Relaxed structures: P63mc CdSe(11-20) on P42/nmc HfO2(001)

1 cell of CdSe(11-20) on 4 of HfO2(001), with [0001] along [100]; the film is strained by +1.1% and −4.9% in the plane and +2.4% along its normal. The learned potential PET-MAD placed the film on the substrate, for up to three pairs of terminations. DFT then relaxed up to 6 Å on each side of the interface, with the rest of the substrate held and the rest of the film rigid, and the same atoms of each slab alone.

The interface (22 Cd, 28 Hf, 56 O and 22 Se atoms), relaxed in r2SCAN+rVV10:
128
Lattice="7.1284 0 0 0 7.1284 0 0 0 56" pbc="T T F"
O 1.755 0.008 6.993
O 5.319 0.008 6.993
O 1.755 3.572 6.993
O 5.319 3.572 6.993
Hf 1.76 1.789 7.937
Hf 5.324 1.789 7.937
Hf 1.76 5.354 7.937
Hf 5.324 5.354 7.937
O 3.543 1.791 8.871
O 7.107 1.791 8.871
O 3.543 5.355 8.871
O 7.107 5.355 8.871
O 1.761 0.007 9.602
O 5.325 0.007 9.602
O 1.761 3.571 9.602
O 5.325 3.571 9.602
Hf 3.541 0.001 10.575
Hf 7.105 0.001 10.575
Hf 3.541 3.565 10.575
Hf 7.105 3.565 10.575
O 3.56 1.783 11.574
O 7.124 1.783 11.574
O 3.56 5.347 11.574
O 7.124 5.347 11.574
O 1.784 0 12.172
O 5.348 0 12.172
O 1.784 3.564 12.172
O 5.348 3.564 12.172
Hf 1.782 1.782 13.185
Hf 5.346 1.782 13.185
Hf 1.782 5.346 13.185
Hf 5.346 5.346 13.185
O 0 1.782 14.223
O 3.564 1.782 14.223
O 0 5.346 14.223
O 3.564 5.346 14.223
O 1.782 0 14.723
O 5.346 0 14.723
O 1.782 3.564 14.723
O 5.346 3.564 14.723
Hf 0 0 15.761
Hf 3.564 0 15.761
Hf 0 3.564 15.761
Hf 3.564 3.564 15.761
O 0 1.782 16.8
O 3.564 1.782 16.8
O 0 5.346 16.8
O 3.564 5.346 16.8
O 1.782 0 17.299
O 5.346 0 17.299
O 1.782 3.564 17.299
O 5.346 3.564 17.299
Hf 1.782 1.782 18.337
Hf 5.346 1.782 18.337
Hf 1.782 5.346 18.337
Hf 5.346 5.346 18.337
O 0.017 2.076 19.243
O 3.581 5.631 19.249
O 3.544 1.732 19.381
O 7.108 5.297 19.386
O 5.449 0.139 19.968
O 5.236 3.556 20.011
O 1.885 3.706 19.972
O 1.672 7.121 20.008
Hf 0.028 3.539 20.831
Hf 3.593 7.103 20.83
Hf 3.54 3.42 21.117
Hf 7.103 6.972 21.119
O 0.11 1.775 21.779
O 3.674 5.342 21.791
O 3.11 1.613 21.937
O 6.662 5.17 21.948
O 5.242 0.13 22.758
O 1.679 3.693 22.763
O 4.886 3.316 22.912
O 1.322 6.864 22.889
Hf 1.503 1.718 23.429
Hf 5.058 5.309 23.452
Hf 5.056 1.683 24.009
Hf 1.495 5.23 24.013
O 6.991 1.876 24.483
O 3.41 5.514 24.499
O 3.075 1.633 24.672
O 6.635 5.237 24.705
Se 1.677 4.491 26.74
Se 5.213 1.888 26.817
Cd 6.238 4.279 26.773
Cd 2.644 2.097 26.872
Se 1.644 0.868 28.94
Se 5.228 5.473 28.901
Cd 2.613 5.563 28.944
Cd 6.158 0.784 29
Cd 2.57 1.992 31.143
Cd 6.139 4.389 31.128
Se 1.653 4.453 31.133
Se 5.21 1.929 31.16
Se 1.665 0.868 33.348
Cd 2.582 5.538 33.348
Cd 6.145 0.817 33.351
Se 5.23 5.488 33.351
Se 5.23 1.924 35.567
Cd 2.582 1.974 35.564
Se 1.665 4.433 35.564
Cd 6.145 4.381 35.567
Cd 6.145 0.817 37.783
Se 1.665 0.868 37.78
Cd 2.582 5.538 37.78
Se 5.23 5.488 37.783
Se 5.23 1.924 39.999
Cd 2.582 1.974 39.996
Se 1.665 4.433 39.996
Cd 6.145 4.381 39.999
Cd 6.145 0.817 42.215
Se 1.665 0.868 42.212
Cd 2.582 5.538 42.212
Se 5.23 5.488 42.215
Cd 2.608 2.007 44.382
Cd 6.173 4.356 44.387
Se 5.253 1.892 44.453
Se 1.689 4.47 44.454
Se 1.68 0.928 46.607
Se 5.246 5.433 46.612
Cd 6.129 0.788 46.718
Cd 2.567 5.577 46.721
Cd 2.981 2.421 48.33
Cd 6.547 3.936 48.336
Se 5.357 1.766 49.021
Se 1.795 4.592 49.023

The strained slab of P63mc CdSe(11-20) alone (22 Cd and 22 Se atoms), relaxed in r2SCAN+rVV10:
44
Lattice="7.1284 0 0 0 7.1284 0 0 0 35.84" pbc="T T F"
Se 5.392 1.764 6.684
Se 1.828 4.595 6.679
Cd 3.017 2.424 7.368
Cd 6.581 3.937 7.372
Cd 6.165 0.779 8.986
Cd 2.599 5.579 8.982
Se 1.713 0.931 9.091
Se 5.276 5.429 9.096
Se 5.283 1.888 11.25
Se 1.72 4.467 11.245
Cd 2.64 2.003 11.317
Cd 6.208 4.349 11.319
Cd 6.172 0.814 13.489
Se 1.693 0.866 13.486
Cd 2.609 5.536 13.486
Se 5.257 5.485 13.489
Se 5.257 1.921 15.705
Cd 2.609 1.971 15.702
Se 1.693 4.43 15.702
Cd 6.172 4.378 15.705
Cd 6.172 0.814 17.921
Se 1.693 0.866 17.918
Cd 2.609 5.536 17.918
Se 5.257 5.485 17.921
Se 5.257 1.921 20.137
Cd 2.609 1.971 20.134
Se 1.693 4.43 20.134
Cd 6.172 4.378 20.137
Se 1.693 0.866 22.35
Cd 6.172 0.814 22.353
Cd 2.609 5.536 22.35
Se 5.257 5.485 22.353
Cd 2.635 2.004 24.52
Cd 6.2 4.353 24.525
Se 5.28 1.889 24.591
Se 1.716 4.467 24.592
Se 1.708 0.926 26.745
Se 5.274 5.43 26.751
Cd 6.156 0.785 26.856
Cd 2.594 5.574 26.859
Cd 3.008 2.419 28.469
Cd 6.574 3.933 28.474
Se 5.385 1.763 29.16
Se 1.823 4.589 29.161
